Relaxed structures from a DFT study of these cases:
- an O vacancy with added 2 H near the interface of amorphous HfO2 on amorphous In2O3
- an O vacancy near the interface of amorphous HfO2 on amorphous In2O3

They can include metastable forms and reference structures, such as a clean host or a free molecule. Learned potentials proposed many of the starting structures, and made any amorphous part.

A periodic cell (H2Hf40In52O157, charge +2), relaxed in r2SCAN:
251
Lattice="11 0 0 0 11 0 0 0 26.2338" pbc="T T T"
O 7.808 3.686 0
O 10.886 9.525 0.004
Hf 7.725 8.135 0.202
Hf 5.721 5.422 0.343
O 9.551 7.163 0.257
O 5.832 9.438 0.317
O 0.011 4.598 0.426
In 1.861 5.682 0.491
O 3.991 6.366 0.511
In 9.835 0.262 0.624
O 1.071 0.873 0.574
O 7.741 0.904 0.743
O 2.741 3.684 1.012
O 2.736 9.716 1.102
In 4.19 8.273 1.259
In 5.751 0.339 1.409
In 0.775 2.932 1.418
O 3.81 1.28 1.609
O 6.688 7.054 1.624
O 8.704 9.364 1.644
In 10.764 8.321 1.835
O 9.927 2.006 1.904
O 1.573 7.255 2.021
In 7.96 2.873 2.059
O 5.654 4.569 2.142
In 2.139 0.187 2.446
O 6.148 2.01 2.658
In 4.23 3.073 2.696
O 1.04 4.787 2.927
O 0.209 10.224 3.084
O 8.306 4.671 3.219
O 1.397 1.976 3.311
O 4.309 7.525 3.281
In 7.549 9.204 3.306
O 5.703 10.213 3.295
In 6.52 5.954 3.455
In 10.22 5.393 3.691
In 2.435 6.435 3.717
O 10.112 7.535 3.772
In 10.345 1.404 3.923
O 8.318 1.933 4.102
O 3.541 4.536 4.186
O 7.14 7.621 4.49
O 2.722 10.53 4.501
In 6.435 0.94 4.568
O 4.408 2.014 4.632
In 1.605 3.644 4.669
O 10.469 3.413 4.828
In 4.326 9.036 4.768
In 0.816 9.486 4.961
O 8.028 10.346 4.984
O 2.309 8.013 5.225
In 8.328 3.64 5.416
O 6.448 5.048 5.426
O 1.263 5.611 5.584
In 8.922 7.618 5.609
O 9.258 5.587 5.737
O 10.786 0.488 5.768
In 4.859 3.723 5.802
In 3.313 0.879 6.058
O 6.758 2.417 6.192
O 5.226 10.718 6.171
O 1.94 2.52 6.394
O 10.436 8.887 6.526
O 4.677 7.924 6.577
In 9.094 10.565 6.713
In 2.692 6.682 6.928
In 10.744 5.103 7.098
In 6.053 6.345 7.139
O 4.22 5.185 7.248
O 7.622 7.917 7.222
In 0.275 1.878 7.394
O 4.29 2.343 7.429
O 9.6 3.192 7.413
H 2.374 10.944 7.511
In 6.069 1.354 7.821
In 5.769 9.321 7.845
O 1.577 4.922 8.118
O 7.554 10.811 8.129
O 10.579 0.093 8.372
In 3.023 3.55 8.518
O 10.212 6.657 8.484
O 7.318 5.167 8.601
O 1.857 7.583 8.574
In 0.204 8.779 8.655
O 4.733 10.948 8.946
In 8.23 7.158 9.14
O 5.933 7.637 9.101
H 10.493 0.412 9.288
O 1.508 2.066 9.252
In 8.682 3.454 9.347
In 2.641 0.24 9.509
O 6.622 2.374 9.573
O 9.417 8.976 9.733
In 0.902 5.915 9.817
O 10.507 4.257 9.885
In 6.024 4.472 10.149
O 4.034 4.123 10.201
In 8.344 10.755 10.197
O 1.35 9.83 10.269
O 9.34 1.669 10.514
In 5.487 0.859 10.815
O 6.473 9.965 10.877
In 0.38 2.817 11.089
O 7.889 7.284 11.211
In 5.584 7.947 11.165
O 3.514 1.051 11.266
O 7.839 4.233 11.261
O 3.494 7.357 11.254
O 0.407 7.142 11.41
O 1.659 4.72 11.53
O 5.721 5.853 11.721
In 9.644 8.237 11.873
In 1.944 8.587 11.87
In 3.655 5.371 12.01
O 8.877 10.211 12.177
O 6.742 1.177 12.386
In 8.284 2.575 12.416
O 1.026 1.657 12.756
O 10.204 3.649 12.803
In 7.644 5.82 12.759
In 3.057 2.176 12.995
In 0.198 5.484 12.983
O 4.431 3.66 13.118
O 5.785 8.583 13.191
In 7 10.245 13.238
O 0.175 9.014 13.285
O 9.477 6.739 13.432
O 3.105 9.064 13.526
In 10.155 10.764 13.728
O 9.246 1.589 14.01
O 7.177 3.466 14.132
O 1.511 4.028 14.242
O 3.976 6.063 14.173
O 3.678 0.978 14.563
Hf 0.129 2.638 14.572
O 6.716 5.985 14.602
O 0.79 6.476 14.744
Hf 4.482 8.088 14.749
O 8.788 9.305 14.716
Hf 5.377 4.305 14.823
In 2.224 10.44 14.776
O 6.876 0.338 15.119
O 0.494 0.549 15.145
Hf 10.456 7.968 15.21
Hf 2.416 5.504 15.538
Hf 7.923 2.228 15.612
O 9.664 3.637 15.621
O 1.185 8.87 15.72
O 6.168 8.425 15.822
O 3.564 3.843 15.918
O 3.832 9.759 16.072
Hf 4.901 0.625 16.204
O 5.886 2.607 16.243
O 9.223 6.534 16.282
O 3.322 7.194 16.336
Hf 7.129 6.834 16.462
Hf 8.061 10.074 16.528
O 9.128 0.83 16.558
O 0.886 2.451 16.583
O 5.672 5.356 16.719
O 10.044 9.391 16.935
Hf 9.388 4.727 17.279
Hf 0.078 0.782 17.42
O 1.72 5.061 17.372
Hf 2.267 8.557 17.385
O 8.024 3.23 17.465
O 6.235 10.729 17.476
O 3.635 1.179 17.617
Hf 2.55 3.13 17.656
O 7.822 8.374 17.759
O 1.5 10.433 17.9
Hf 6.23 3.99 18.017
O 0.652 7.494 18.089
O 7.644 5.614 18.242
O 4.386 3.443 18.555
O 10.595 4.462 18.785
Hf 9.938 8.63 18.838
O 8.463 10.396 18.819
O 10.058 1.583 19.036
O 1.478 1.696 18.953
Hf 6.555 9.693 19.141
O 3.173 9.071 19.191
Hf 2.912 0.174 19.384
Hf 1.196 5.842 19.354
O 5.826 7.855 19.355
O 3.131 6.29 19.549
O 2.118 3.911 19.641
O 9.044 7.204 19.901
O 4.958 10.754 19.908
Hf 0.223 2.949 20.139
O 6.123 4.477 20.082
Hf 7.14 6.411 20.202
O 10.495 9.935 20.253
Hf 8.931 0.614 20.435
Hf 4.082 3.687 20.527
Hf 4.017 7.684 20.49
O 7.199 1.818 20.601
O 0.484 7.455 20.601
O 3.657 1.722 20.796
O 7.178 10.259 21.069
O 0.276 4.931 21.18
O 1.922 10.775 21.214
O 8.42 5.149 21.289
O 9.575 2.502 21.352
Hf 5.62 0.799 21.537
O 5.474 6.666 21.479
Hf 0.848 9.115 21.716
Hf 7.443 3.508 21.843
Hf 9.898 6.543 21.828
O 1.083 2.485 21.999
O 3.191 4.739 21.984
O 7.796 7.61 21.995
O 2.782 8.098 22.021
O 5.367 2.869 22.157
O 9.327 0.14 22.386
O 10.019 8.536 22.625
O 4.263 10.932 22.736
Hf 2.476 1.087 22.821
Hf 8.058 9.569 22.889
Hf 1.321 4.463 23.012
O 6.451 4.809 23.198
O 0.688 6.493 23.172
Hf 10.235 1.808 23.291
Hf 6.45 6.834 23.349
O 6.792 0.354 23.537
O 8.213 2.818 23.536
Hf 4.439 4.417 23.622
O 6.17 8.863 23.652
O 0.823 0.621 23.847
O 2.995 2.841 23.82
O 1.168 9.066 23.805
O 9.266 6.286 23.893
O 4.53 6.469 23.909
O 10.767 3.675 24.015
Hf 2.622 7.336 23.977
O 2.497 5.244 24.52
Hf 5.036 10.328 24.535
Hf 10.487 7.884 24.665
O 8.61 9.026 24.794
O 3.158 0.454 24.861
O 9.361 1.165 25.033
O 3.531 8.919 24.955
Hf 7.428 1.793 25.103
In 9.425 4.767 25.338
O 6.897 6.586 25.37
O 5.017 3.868 25.5
Hf 1.767 10.142 25.524
O 5.497 1.115 25.612
O 1.29 7.385 25.594
In 3.563 2.255 25.881

A periodic cell (H2Hf40In52O157, charge +4), relaxed in r2SCAN:
251
Lattice="11 0 0 0 11 0 0 0 26.2338" pbc="T T T"
O 10.899 9.505 0.034
O 9.568 7.109 0.197
Hf 7.747 8.126 0.184
Hf 5.812 5.361 0.33
O 5.856 9.398 0.396
O 0.015 4.548 0.512
In 1.898 5.615 0.469
O 4.064 6.274 0.51
O 1.054 0.869 0.648
In 9.819 0.236 0.651
O 7.75 0.961 0.739
O 2.774 3.631 1.048
O 2.733 9.755 1.112
In 4.084 8.224 1.15
In 5.851 0.293 1.502
In 0.798 2.889 1.487
O 8.712 9.371 1.599
O 3.942 1.264 1.712
O 6.893 6.948 1.668
In 10.819 8.274 1.843
In 7.976 2.9 1.912
O 1.654 7.207 1.976
O 9.892 1.942 2.054
O 5.766 4.435 2.116
In 2.233 0.165 2.523
O 6.384 1.941 2.849
In 4.31 3.04 2.791
O 1.111 4.741 3.002
O 4.327 7.515 3.167
In 7.54 8.947 3.23
O 0.369 10.146 3.162
O 1.493 1.955 3.355
O 8.357 4.398 3.366
In 6.639 5.802 3.453
O 5.845 10.2 3.453
O 9.975 7.353 3.568
In 10.254 5.295 3.717
In 2.506 6.38 3.682
In 10.476 1.295 3.973
O 3.612 4.513 4.245
O 6.995 7.489 4.573
O 2.912 10.5 4.629
In 6.469 0.94 4.694
O 4.463 2.002 4.726
In 4.428 8.919 4.712
O 10.524 3.321 4.844
In 1.671 3.611 4.751
O 8.605 9.671 4.833
O 8.585 1.343 4.966
In 1.002 9.493 5.071
O 2.42 7.921 5.199
O 6.477 4.983 5.397
In 8.456 3.556 5.536
In 9 7.713 5.542
O 1.328 5.562 5.673
O 9.316 5.629 5.749
O 0.186 0.482 5.803
In 4.903 3.704 5.918
In 3.445 0.838 6.202
O 6.743 2.56 6.243
O 5.474 10.843 6.349
In 9.268 10.745 6.437
O 2.09 2.55 6.535
O 10.587 8.896 6.545
O 4.761 8.01 6.609
In 6.193 6.431 6.874
In 2.776 6.694 6.976
In 10.806 5.248 7.162
O 7.66 7.966 7.217
In 0.332 1.934 7.424
O 4.361 5.21 7.363
O 9.719 3.312 7.47
O 4.383 2.206 7.636
In 6.061 9.403 7.805
In 6.307 1.387 7.882
H 2.784 9.68 7.962
O 2.802 10.658 7.956
O 7.898 10.953 7.952
O 1.704 5.017 8.221
O 10.746 0.147 8.411
In 3.054 3.517 8.543
O 7.389 5.365 8.52
O 1.902 7.773 8.518
O 10.264 6.771 8.558
In 0.117 8.859 8.646
In 8.233 7.282 9.153
O 5.968 7.889 9.206
H 10.385 0.445 9.262
O 1.46 2.192 9.344
In 8.735 3.619 9.374
O 6.769 2.688 9.463
O 5.905 10.972 9.553
O 9.29 9.114 9.744
In 2.236 0.328 9.906
In 1.005 6.04 9.86
O 10.508 4.441 9.971
In 6.046 4.71 9.957
In 8.104 10.987 10.178
O 4.246 3.71 10.277
O 9.337 1.787 10.531
O 1.114 9.758 10.475
In 5.277 1.708 10.813
In 0.295 2.902 11.118
In 5.33 7.899 11.128
O 3.285 7.214 11.213
O 7.78 7.371 11.22
O 7.776 4.328 11.292
O 3.432 1.067 11.41
O 1.67 4.69 11.543
O 0.305 7.11 11.462
O 5.603 5.868 11.629
In 9.563 8.308 11.821
O 6.817 1.04 12.014
In 1.833 8.509 11.977
In 3.632 5.243 12.053
O 8.702 10.237 12.103
In 8.224 2.624 12.407
O 0.851 1.575 12.729
In 7.589 5.901 12.719
O 10.15 3.687 12.853
In 0.101 5.518 12.959
O 5.636 8.788 12.957
O 4.444 3.534 13.099
In 2.852 2.24 13.169
O 0.089 9.039 13.279
O 9.402 6.821 13.427
In 6.987 10.282 13.358
O 3.034 9.057 13.54
In 10.166 10.854 13.555
O 9.163 1.592 13.999
O 7.096 3.354 14.127
O 3.913 6.03 14.117
O 1.536 3.901 14.196
O 6.62 5.939 14.521
O 3.591 0.975 14.618
Hf 0.032 2.635 14.603
O 0.72 6.414 14.743
Hf 4.413 8.078 14.701
O 8.762 9.41 14.669
Hf 5.349 4.254 14.826
In 2.155 10.439 14.811
O 6.811 0.385 15.116
O 0.417 0.558 15.146
Hf 10.373 7.987 15.181
Hf 2.376 5.482 15.52
O 6.178 8.444 15.545
O 9.595 3.636 15.641
Hf 7.885 2.216 15.657
O 1.131 8.849 15.708
O 3.531 3.825 15.897
O 3.802 9.733 16.077
Hf 4.854 0.627 16.236
O 9.118 6.515 16.223
O 5.848 2.606 16.277
O 3.301 7.186 16.27
Hf 7.071 6.848 16.402
Hf 8.041 10.053 16.525
O 9.104 0.814 16.588
O 0.845 2.484 16.587
O 5.645 5.356 16.684
O 9.918 9.181 16.93
Hf 9.326 4.754 17.301
Hf 0.048 0.839 17.443
O 1.731 5.063 17.37
Hf 2.263 8.566 17.36
O 7.988 3.239 17.501
O 6.232 10.776 17.478
O 3.576 1.162 17.634
Hf 2.526 3.129 17.671
O 7.535 8.391 17.666
O 1.386 10.399 17.919
Hf 6.196 4.013 18.024
O 0.695 7.47 18.076
O 7.597 5.648 18.226
O 4.358 3.446 18.55
O 10.576 4.489 18.772
O 8.502 10.312 18.833
Hf 10.074 8.646 18.925
O 10.013 1.616 19.043
O 1.441 1.698 18.958
Hf 6.549 9.697 19.134
O 3.129 9.072 19.183
Hf 1.199 5.844 19.345
Hf 2.872 0.169 19.412
O 5.78 7.891 19.409
O 2.095 3.91 19.642
O 3.134 6.275 19.567
O 9.002 7.287 19.861
O 4.926 10.753 19.904
Hf 0.19 2.972 20.149
O 6.097 4.499 20.075
Hf 7.113 6.442 20.196
O 10.536 10.007 20.311
Hf 8.917 0.612 20.45
Hf 4.067 3.705 20.528
Hf 3.994 7.693 20.501
O 7.187 1.828 20.604
O 0.44 7.518 20.552
O 3.646 1.729 20.791
O 7.165 10.283 21.074
O 0.26 4.962 21.17
O 8.411 5.176 21.25
O 1.939 10.788 21.253
O 9.563 2.517 21.363
Hf 5.59 0.816 21.511
O 5.45 6.663 21.484
Hf 7.437 3.53 21.831
Hf 9.876 6.573 21.821
Hf 0.861 9.135 21.757
O 1.069 2.505 22.015
O 3.173 4.74 21.989
O 7.783 7.624 21.992
O 2.768 8.12 22.036
O 5.356 2.889 22.143
O 9.307 0.168 22.408
O 10.017 8.559 22.625
O 4.278 10.966 22.776
Hf 2.477 1.116 22.855
Hf 8.055 9.58 22.9
Hf 1.306 4.487 23.005
O 0.704 6.532 23.135
O 6.451 4.823 23.191
Hf 10.23 1.838 23.309
Hf 6.423 6.847 23.34
O 8.199 2.816 23.521
O 6.804 0.352 23.587
Hf 4.435 4.417 23.619
O 6.172 8.875 23.681
O 3.019 2.842 23.842
O 1.178 9.091 23.841
O 0.824 0.65 23.885
O 9.284 6.301 23.861
O 4.508 6.475 23.897
O 10.759 3.712 24.032
Hf 2.616 7.342 23.989
O 2.488 5.239 24.522
Hf 5.039 10.336 24.568
Hf 10.499 7.896 24.66
O 8.634 9.043 24.8
O 3.166 0.47 24.9
O 3.534 8.908 25.021
O 9.367 1.197 25.066
Hf 7.419 1.774 25.055
In 9.475 4.853 25.38
O 6.876 6.605 25.358
O 5.068 3.836 25.478
O 1.282 7.332 25.591
Hf 1.749 10.19 25.553
O 5.515 1.08 25.68
In 3.627 2.247 25.926
O 7.804 3.784 26.21

A periodic cell (H2Hf40In52O157, charge +2), relaxed in r2SCAN:
251
Lattice="11 0 0 0 11 0 0 0 26.2338" pbc="T T T"
Hf 7.718 8.134 0.2
Hf 5.686 5.431 0.333
O 9.541 7.155 0.256
O 5.831 9.441 0.294
O 10.998 4.592 0.422
In 1.848 5.679 0.493
O 3.966 6.381 0.501
In 9.834 0.247 0.627
O 1.069 0.857 0.566
O 7.734 0.898 0.744
O 2.731 3.677 0.999
O 2.751 9.692 1.101
In 4.228 8.266 1.293
In 5.739 0.334 1.398
In 0.768 2.923 1.413
O 3.796 1.269 1.594
O 6.627 7.082 1.616
O 8.686 9.355 1.641
In 10.753 8.305 1.829
O 9.923 1.996 1.898
In 7.944 2.853 2.043
O 1.555 7.231 2.026
O 5.619 4.573 2.126
In 2.129 0.167 2.437
O 6.122 2.007 2.654
In 4.205 3.065 2.684
O 1.021 4.755 2.921
O 0.197 10.196 3.037
O 8.265 4.661 3.182
O 1.391 1.958 3.304
O 4.3 7.495 3.305
In 7.537 9.2 3.312
O 5.674 10.19 3.269
In 6.477 5.958 3.445
In 10.187 5.37 3.639
In 2.409 6.407 3.722
O 10.095 7.511 3.754
In 10.331 1.402 3.919
O 8.295 1.92 4.082
O 3.512 4.512 4.176
O 7.143 7.605 4.48
O 2.684 10.518 4.497
In 6.391 0.928 4.555
O 4.359 2.002 4.624
In 1.583 3.605 4.673
O 10.444 3.405 4.807
In 4.279 9.03 4.772
In 0.77 9.459 4.929
O 7.965 10.368 4.98
O 2.272 7.998 5.213
In 8.289 3.625 5.378
O 6.408 5.044 5.411
O 1.268 5.577 5.572
In 8.915 7.561 5.621
O 10.813 0.438 5.715
O 9.238 5.536 5.683
In 4.826 3.716 5.789
In 3.252 0.878 6.052
O 5.15 10.705 6.15
O 6.717 2.412 6.168
O 1.849 2.5 6.448
O 10.402 8.845 6.487
O 4.619 7.916 6.586
In 9.082 10.552 6.676
In 2.626 6.699 6.942
In 10.747 4.992 7.015
In 6 6.337 7.126
O 4.171 5.183 7.236
O 7.578 7.866 7.202
O 4.247 2.336 7.42
O 9.602 3.134 7.414
In 0.232 1.719 7.483
H 2.29 10.951 7.556
In 6.037 1.352 7.803
In 5.734 9.311 7.821
O 1.557 4.971 8.137
O 7.453 10.749 8.063
O 10.3 0.054 8.402
O 10.071 6.424 8.425
In 2.988 3.578 8.492
O 1.696 7.646 8.53
O 7.241 5.136 8.6
In 0.237 9.062 8.631
O 4.728 10.948 8.953
In 8.199 7.106 9.113
O 5.909 7.639 9.096
O 1.514 2.067 9.312
In 8.671 3.563 9.294
O 6.622 2.382 9.545
In 2.687 0.281 9.57
O 9.461 8.811 9.704
In 0.742 5.993 9.753
O 10.521 4.187 9.938
H 10.065 1.324 9.981
In 8.421 10.608 10.011
O 3.987 4.093 10.216
In 5.98 4.428 10.165
O 1.377 9.893 10.326
O 9.235 1.625 10.392
In 5.584 0.854 10.79
O 6.549 9.968 10.856
In 0.608 2.98 11.169
O 7.869 7.293 11.205
O 3.512 7.394 11.242
In 5.598 7.97 11.153
O 3.618 1.034 11.304
O 7.838 4.235 11.25
O 0.4 7.154 11.429
O 1.66 4.826 11.536
O 5.712 5.856 11.699
In 9.638 8.237 11.868
In 1.951 8.588 11.878
In 3.654 5.408 12.006
O 8.957 10.253 12.073
O 6.79 1.217 12.397
In 8.287 2.652 12.484
O 1.113 1.701 12.764
O 10.236 3.658 12.806
In 7.611 5.859 12.757
In 3.167 2.147 13.008
In 0.187 5.527 13.013
O 4.462 3.692 13.12
O 5.808 8.629 13.176
In 7.076 10.268 13.199
O 0.184 9.01 13.299
O 9.454 6.751 13.434
O 3.117 9.061 13.539
In 10.187 10.786 13.679
O 9.272 1.603 14.009
O 7.204 3.511 14.172
O 1.506 4.074 14.249
O 3.967 6.087 14.163
O 3.706 0.97 14.589
Hf 0.162 2.652 14.577
O 6.669 6.034 14.595
Hf 4.519 8.104 14.741
O 8.787 9.36 14.657
Hf 5.381 4.33 14.839
O 0.779 6.498 14.779
In 2.245 10.439 14.793
O 6.891 0.357 15.116
O 0.512 0.559 15.123
Hf 10.457 8.003 15.206
Hf 2.422 5.527 15.542
Hf 7.942 2.223 15.634
O 9.687 3.633 15.633
O 1.197 8.882 15.73
O 6.218 8.464 15.811
O 3.575 3.862 15.913
O 3.86 9.761 16.082
Hf 4.926 0.628 16.22
O 5.902 2.614 16.256
O 9.204 6.537 16.265
O 3.35 7.208 16.338
Hf 7.134 6.845 16.475
Hf 8.057 10.068 16.507
O 9.146 0.82 16.559
O 0.917 2.457 16.575
O 5.688 5.36 16.732
O 10.019 9.338 16.897
Hf 9.398 4.739 17.279
Hf 0.098 0.805 17.42
O 1.738 5.071 17.378
Hf 2.28 8.556 17.39
O 8.046 3.231 17.477
O 6.262 10.743 17.484
O 3.648 1.183 17.624
Hf 2.568 3.143 17.661
O 7.814 8.375 17.769
O 1.493 10.435 17.9
Hf 6.249 3.99 18.027
O 0.661 7.498 18.094
O 7.656 5.616 18.249
O 4.4 3.451 18.555
O 10.609 4.467 18.778
Hf 9.94 8.63 18.834
O 8.487 10.39 18.808
O 1.489 1.706 18.946
O 10.07 1.587 19.033
Hf 6.573 9.689 19.141
O 3.175 9.077 19.194
Hf 2.921 0.177 19.386
Hf 1.206 5.847 19.36
O 5.832 7.855 19.358
O 3.14 6.301 19.548
O 2.131 3.915 19.643
O 9.052 7.21 19.9
O 4.968 10.745 19.907
Hf 0.232 2.953 20.14
O 6.134 4.475 20.087
Hf 7.146 6.413 20.21
O 10.502 9.931 20.252
Hf 8.944 0.61 20.43
Hf 4.092 3.683 20.53
Hf 4.026 7.69 20.495
O 7.207 1.812 20.593
O 0.493 7.451 20.608
O 3.665 1.718 20.789
O 7.194 10.254 21.06
O 0.283 4.927 21.178
O 1.926 10.774 21.209
O 9.582 2.497 21.348
O 8.432 5.144 21.283
Hf 5.629 0.793 21.538
O 5.478 6.664 21.483
Hf 0.853 9.114 21.718
Hf 7.453 3.502 21.837
Hf 9.905 6.539 21.83
O 1.09 2.482 21.994
O 3.198 4.736 21.982
O 7.801 7.602 21.992
O 2.785 8.092 22.024
O 5.374 2.861 22.153
O 9.331 0.135 22.38
O 10.02 8.533 22.625
O 4.263 10.929 22.728
Hf 2.477 1.08 22.819
Hf 8.061 9.564 22.885
Hf 1.325 4.456 23.013
O 6.458 4.802 23.19
O 0.684 6.483 23.175
Hf 10.237 1.799 23.292
Hf 6.461 6.825 23.355
O 6.792 0.346 23.521
O 8.217 2.807 23.53
Hf 4.445 4.409 23.618
O 6.169 8.855 23.639
O 0.823 0.613 23.836
O 2.997 2.835 23.813
O 1.168 9.057 23.804
O 9.259 6.281 23.889
O 4.541 6.457 23.919
O 10.769 3.667 24.011
Hf 2.626 7.328 23.979
O 2.499 5.237 24.516
Hf 5.035 10.317 24.528
Hf 10.485 7.88 24.665
O 8.601 9.017 24.791
O 3.154 0.443 24.856
O 3.533 8.914 24.937
O 9.36 1.147 25.029
Hf 7.431 1.784 25.099
In 9.417 4.759 25.33
O 6.902 6.57 25.375
O 5.01 3.863 25.497
Hf 1.773 10.122 25.529
O 5.497 1.112 25.598
O 1.289 7.383 25.591
In 3.557 2.245 25.872
O 7.812 3.66 26.217
O 10.882 9.512 26.226

A periodic cell (H2Hf40In52O157, charge +4), relaxed in r2SCAN:
251
Lattice="11 0 0 0 11 0 0 0 26.2338" pbc="T T T"
O 7.81 3.747 0.04
O 10.905 9.524 0.012
O 9.587 7.14 0.233
Hf 7.75 8.126 0.195
Hf 5.841 5.345 0.34
In 1.923 5.647 0.431
O 5.872 9.413 0.36
O 0.056 4.589 0.479
O 4.081 6.282 0.484
In 9.853 0.264 0.627
O 1.107 0.869 0.6
O 7.765 0.927 0.764
O 2.787 3.665 1.038
In 4.166 8.221 1.13
O 2.747 9.703 1.127
In 5.781 0.314 1.439
In 0.826 2.924 1.467
O 6.819 6.97 1.608
O 8.738 9.355 1.637
O 3.852 1.265 1.654
In 10.816 8.281 1.806
O 9.979 1.987 1.937
O 1.624 7.191 1.978
In 8.004 2.858 2.081
O 5.712 4.519 2.16
In 2.179 0.179 2.463
O 6.199 1.972 2.695
In 4.283 3.056 2.739
O 1.112 4.735 3.011
O 0.302 10.187 3.097
O 4.383 7.454 3.18
O 8.379 4.649 3.266
In 7.572 9.195 3.287
O 1.472 1.951 3.371
In 6.568 5.945 3.431
O 5.717 10.21 3.388
In 2.526 6.349 3.642
In 10.299 5.383 3.712
O 10.152 7.516 3.743
In 10.401 1.37 3.947
O 8.388 1.94 4.133
O 3.592 4.508 4.26
O 7.13 7.634 4.501
In 6.533 0.956 4.592
O 2.817 10.495 4.648
O 4.505 2.049 4.701
In 4.352 8.942 4.652
In 1.667 3.595 4.771
O 10.55 3.351 4.903
In 0.89 9.406 4.94
O 8.136 10.357 4.914
O 2.361 7.906 5.126
In 8.422 3.681 5.407
O 6.475 5.136 5.407
In 8.949 7.616 5.571
O 1.311 5.545 5.686
O 10.893 0.466 5.782
O 9.344 5.607 5.751
In 4.964 3.754 5.882
In 3.471 0.889 6.083
O 6.803 2.563 6.156
O 5.446 10.873 6.388
O 2.043 2.436 6.54
O 10.51 8.823 6.477
O 4.629 7.993 6.559
In 9.197 10.485 6.645
In 2.74 6.642 6.924
In 6.139 6.524 6.986
In 10.805 5.191 7.189
O 7.665 8.062 7.191
In 0.223 1.881 7.394
O 4.358 5.199 7.35
O 9.706 3.332 7.489
O 4.432 2.185 7.643
In 6.443 1.397 7.807
In 5.229 9.483 8.005
O 8.396 0.614 8.103
O 1.7 4.941 8.211
O 3.349 10.777 8.287
H 3.891 0.595 8.357
O 0.159 10.972 8.414
In 3.05 3.457 8.537
O 7.355 5.451 8.528
O 10.253 6.768 8.537
O 1.931 7.642 8.546
In 0.201 8.746 8.664
In 8.223 7.376 9.099
H 10.586 0.138 9.176
O 5.796 7.888 9.164
O 1.427 2.186 9.356
O 6.762 2.721 9.44
In 8.748 3.607 9.388
O 6.021 10.987 9.447
O 9.325 9.186 9.657
In 1.05 5.992 9.865
In 2.107 0.311 10.008
O 10.501 4.476 9.998
In 6.05 4.719 9.955
In 8.177 0.078 10.187
O 4.246 3.716 10.271
O 1.12 9.659 10.547
O 9.37 1.861 10.632
In 5.293 1.723 10.774
In 0.297 2.92 11.127
O 3.302 7.186 11.248
O 7.755 7.441 11.163
In 5.344 7.88 11.165
O 7.787 4.354 11.289
O 3.458 1.068 11.394
O 0.301 7.098 11.435
O 1.682 4.685 11.555
O 5.622 5.86 11.647
In 9.584 8.321 11.779
O 6.844 1.033 11.959
In 3.647 5.221 12.072
In 1.85 8.443 12.055
O 8.754 10.248 12.077
In 8.236 2.656 12.424
O 0.869 1.548 12.707
In 7.587 5.94 12.699
O 10.17 3.691 12.878
In 0.083 5.526 12.941
O 5.686 8.779 12.986
O 4.464 3.524 13.106
In 2.875 2.22 13.166
O 0.093 9.023 13.287
In 7.034 10.294 13.344
O 9.391 6.844 13.385
In 10.217 10.874 13.52
O 3.075 9.049 13.572
O 9.175 1.588 13.996
O 7.107 3.369 14.128
O 3.942 6.022 14.131
O 1.567 3.874 14.197
O 6.646 5.965 14.526
O 3.61 0.969 14.624
Hf 0.051 2.632 14.611
O 0.736 6.42 14.701
Hf 4.451 8.08 14.744
O 8.772 9.421 14.652
Hf 5.363 4.273 14.833
In 2.185 10.431 14.852
O 6.822 0.395 15.103
O 0.439 0.55 15.137
Hf 10.393 8.008 15.168
Hf 2.381 5.479 15.513
O 9.614 3.638 15.639
O 6.213 8.455 15.614
Hf 7.902 2.225 15.656
O 1.162 8.82 15.702
O 3.551 3.84 15.904
O 3.837 9.726 16.09
Hf 4.876 0.633 16.237
O 9.161 6.523 16.216
O 5.868 2.611 16.281
O 3.313 7.179 16.278
Hf 7.113 6.847 16.417
Hf 8.057 10.066 16.511
O 9.112 0.828 16.58
O 0.852 2.47 16.591
O 5.675 5.362 16.686
O 9.972 9.264 16.9
Hf 9.352 4.752 17.301
Hf 0.061 0.816 17.44
O 1.711 5.063 17.352
Hf 2.258 8.54 17.384
O 8.009 3.241 17.499
O 6.244 10.748 17.465
O 3.608 1.182 17.634
Hf 2.534 3.134 17.672
O 7.677 8.383 17.691
O 1.459 10.417 17.863
Hf 6.214 4.013 18.025
O 0.662 7.478 18.081
O 7.624 5.645 18.224
O 4.367 3.467 18.546
O 10.582 4.481 18.781
O 8.496 10.346 18.819
Hf 9.995 8.636 18.877
O 10.034 1.605 19.044
O 1.457 1.694 18.953
Hf 6.561 9.692 19.133
O 3.141 9.078 19.182
Hf 2.895 0.171 19.398
Hf 1.19 5.845 19.355
O 5.804 7.874 19.362
O 3.123 6.303 19.524
O 2.104 3.915 19.636
O 9.011 7.257 19.88
O 4.948 10.747 19.897
O 6.114 4.49 20.076
Hf 0.205 2.962 20.151
Hf 7.125 6.428 20.206
O 10.533 9.971 20.259
Hf 8.924 0.616 20.444
Hf 4.082 3.691 20.529
Hf 4.01 7.691 20.48
O 7.199 1.824 20.6
O 0.451 7.481 20.57
O 3.661 1.722 20.78
O 7.181 10.269 21.066
O 0.27 4.944 21.177
O 1.932 10.788 21.228
O 8.422 5.162 21.264
O 9.567 2.514 21.364
Hf 5.611 0.808 21.518
O 5.465 6.676 21.469
Hf 0.86 9.125 21.724
Hf 7.449 3.518 21.845
Hf 9.888 6.558 21.831
O 1.081 2.497 22.004
O 3.188 4.738 21.979
O 7.799 7.61 22.003
O 2.779 8.116 22.008
O 5.365 2.878 22.145
O 9.328 0.154 22.391
O 10.027 8.55 22.62
O 4.274 10.947 22.746
Hf 2.474 1.099 22.84
Hf 8.065 9.579 22.899
Hf 1.319 4.473 23.007
O 0.717 6.52 23.143
O 6.451 4.823 23.182
Hf 10.233 1.828 23.307
Hf 6.431 6.848 23.344
O 8.206 2.828 23.547
O 6.804 0.363 23.564
Hf 4.444 4.416 23.62
O 6.18 8.876 23.661
O 3.007 2.842 23.83
O 1.192 9.091 23.809
O 0.826 0.644 23.87
O 9.311 6.287 23.889
O 4.516 6.476 23.877
O 10.774 3.696 24.032
Hf 2.629 7.347 23.961
O 2.503 5.245 24.514
Hf 5.054 10.345 24.533
Hf 10.509 7.895 24.653
O 8.638 9.031 24.794
O 3.174 0.454 24.873
O 9.364 1.188 25.05
O 3.558 8.905 24.999
Hf 7.43 1.805 25.112
O 6.909 6.594 25.347
In 9.471 4.812 25.389
O 5.068 3.827 25.476
Hf 1.78 10.152 25.544
O 5.514 1.093 25.649
O 1.312 7.384 25.583
In 3.595 2.246 25.9
